Relaxed structures from a DFT study of the recoil ejection of Cl from the surface of Si(100)-(2×1), with one OH and one H on each dimer, and every OH on the same side of the row, then modified (OH replaced by Cl: 1.7 per nm²)

They can include metastable forms, forms that only their symmetry keeps from distorting, and reference structures, such as a clean host or a free molecule. Many lattices were held, and may come from another functional. Learned potentials proposed many of the starting structures, and made any amorphous part.

A slab (2 Cl, 22 H, 2 O and 56 Si atoms), relaxed in r2SCAN with the first 32 atoms held:
82
Lattice="10.8715 0 0 0 10.8715 0 0 0 24.9" pbc="T T F"
H 0.806 0.806 2.005
H 6.239 0.804 2
H 1.912 1.912 2.005
H 7.35 1.914 2
H 3.524 3.524 2.005
H 8.957 3.522 2
H 4.63 4.63 2.005
H 10.068 4.632 2
H 0.804 6.239 2
H 6.242 6.242 2.005
H 7.348 7.348 2.005
H 1.914 7.35 2
H 3.522 8.957 2
H 8.959 8.959 2.005
H 4.632 10.068 2
H 10.066 10.066 2.005
Si 0 0 2.928
Si 5.436 0 2.928
Si 2.718 2.718 2.928
Si 8.154 2.718 2.928
Si 0 5.436 2.928
Si 5.436 5.436 2.928
Si 2.718 8.154 2.928
Si 8.154 8.154 2.928
Si 4.077 1.359 4.287
Si 9.513 1.359 4.287
Si 1.359 4.077 4.287
Si 6.795 4.077 4.287
Si 4.077 6.795 4.287
Si 9.513 6.795 4.287
Si 1.359 9.513 4.287
Si 6.795 9.513 4.287
Si 8.136 0.022 5.644
Si 5.461 2.694 5.641
Si 10.846 2.743 5.641
Si 8.171 5.414 5.644
Si 2.692 5.462 5.64
Si 0.02 8.139 5.644
Si 5.416 8.169 5.644
Si 2.743 10.845 5.64
Si 1.356 1.354 6.907
Si 4.08 4.083 6.908
Si 6.79 6.789 6.932
Si 9.517 9.52 6.932
Si 6.801 1.359 7.079
Si 9.507 4.078 7.08
Si 1.357 6.803 7.077
Si 4.079 9.505 7.077
Si 2.718 2.718 8.206
Si 8.153 8.154 8.24
Si 0.01 0.013 8.255
Si 5.426 5.424 8.255
Si 8.154 2.718 8.488
Si 10.857 5.454 8.467
Si 2.718 8.154 8.485
Si 5.451 10.854 8.467
Si 9.584 1.292 9.745
Si 4.019 1.429 9.673
Si 1.417 4.008 9.674
Si 6.724 4.145 9.744
Si 4.148 6.729 9.742
Si 9.433 6.877 9.734
Si 6.875 9.432 9.734
Si 1.288 9.579 9.742
Si 2.218 0.542 10.886
Si 0.497 2.249 10.941
Si 4.94 3.188 10.94
Si 3.219 4.895 10.886
Si 7.648 5.942 10.96
Si 5.946 7.645 10.961
Si 10.362 8.663 10.96
Si 8.66 10.367 10.96
H 8.033 5.568 12.349
H 5.566 8.029 12.349
H 10.742 8.279 12.349
H 8.275 10.74 12.349
O 0.064 2.667 12.479
O 5.373 2.769 12.478
Cl 2.82 0.134 12.853
H 4.794 2.153 12.946
H 0.646 3.278 12.95
Cl 2.619 5.302 12.855
